Relaxed point defects in Pb3SnTe4 (P4/mmm)

Each is one defect in a periodic cell, named by the atoms that it adds and removes. Nearby atoms may have rearranged, and its site needn't be the most stable one. Unless it was free, the lattice is the bulk crystal's, which may come from another functional.

One interstitial Mn atom (MnPb24Sn8Te32, net moment 3.9 μB), relaxed in r2SCAN+rVV10 with the lattice free:
65
Lattice="-9.1166 -9.1827 0 -9.1166 9.1827 0 27.3498 0 -12.9572" pbc="T T T"
Te 15.986 -6.881 -12.947
Pb 13.69 -4.6 -12.902
Te 15.986 -2.319 -12.947
Te 15.935 2.302 -12.947
Pb 18.232 4.583 -12.902
Te 15.935 6.864 -12.947
Pb 11.403 2.039 -9.861
Pb 11.403 7.126 -9.861
Pb 11.403 -6.866 -9.723
Te 9.093 -4.6 -9.669
Te 13.712 -4.6 -9.669
Pb 6.777 -2.346 -9.697
Pb 11.403 -2.334 -9.723
Pb 16.029 -2.346 -9.697
Te 9.074 -0.081 -9.696
Te 13.731 -0.081 -9.696
Te 4.614 0.063 -9.696
Te 18.191 0.063 -9.696
Pb 6.912 2.328 -9.697
Pb 15.893 2.328 -9.697
Te 9.263 4.583 -9.674
Te 13.543 4.583 -9.674
Mn 11.403 4.583 -7.711
Te -2.265 -2.287 -6.469
Te 6.837 -2.288 -6.469
Te 11.403 -2.328 -6.5
Te 2.286 -2.162 -6.485
Sn -4.493 0.014 -6.497
Sn -0.052 -0.032 -6.497
Sn 4.624 -0.032 -6.497
Sn 9.065 0.014 -6.497
Te 11.403 2.145 -6.485
Te -2.279 2.27 -6.469
Te 2.286 2.311 -6.5
Te 6.851 2.27 -6.469
Sn 0.102 4.583 -6.464
Sn 4.469 4.583 -6.464
Sn -0.244 -4.6 -6.289
Sn 4.816 -4.6 -6.289
Te -4.566 -4.6 -3.284
Pb -6.831 -2.274 -3.298
Te -9.111 0.006 -3.299
Te -4.55 0.006 -3.299
Te 0.006 -0.023 -3.299
Te 4.566 -0.023 -3.299
Pb 2.286 2.256 -3.298
Te 0.021 4.583 -3.284
Pb -2.304 -6.9 -3.218
Te -0.006 -4.6 -3.25
Pb -2.304 -2.3 -3.218
Pb 2.286 -2.313 -3.241
Pb -6.831 2.296 -3.241
Pb -2.241 2.283 -3.218
Te -4.539 4.583 -3.25
Pb -2.241 6.883 -3.218
Te -6.831 -6.936 -0.055
Te -6.831 -2.264 -0.055
Pb -9.055 -4.6 -0.013
Pb -4.606 -4.6 -0.013
Pb -13.64 -0.046 -0.031
Pb -9.138 0.028 -0.031
Pb -4.524 0.028 -0.031
Pb -0.021 -0.046 -0.031
Te -6.831 2.295 -0.009
Te -6.831 6.87 -0.009
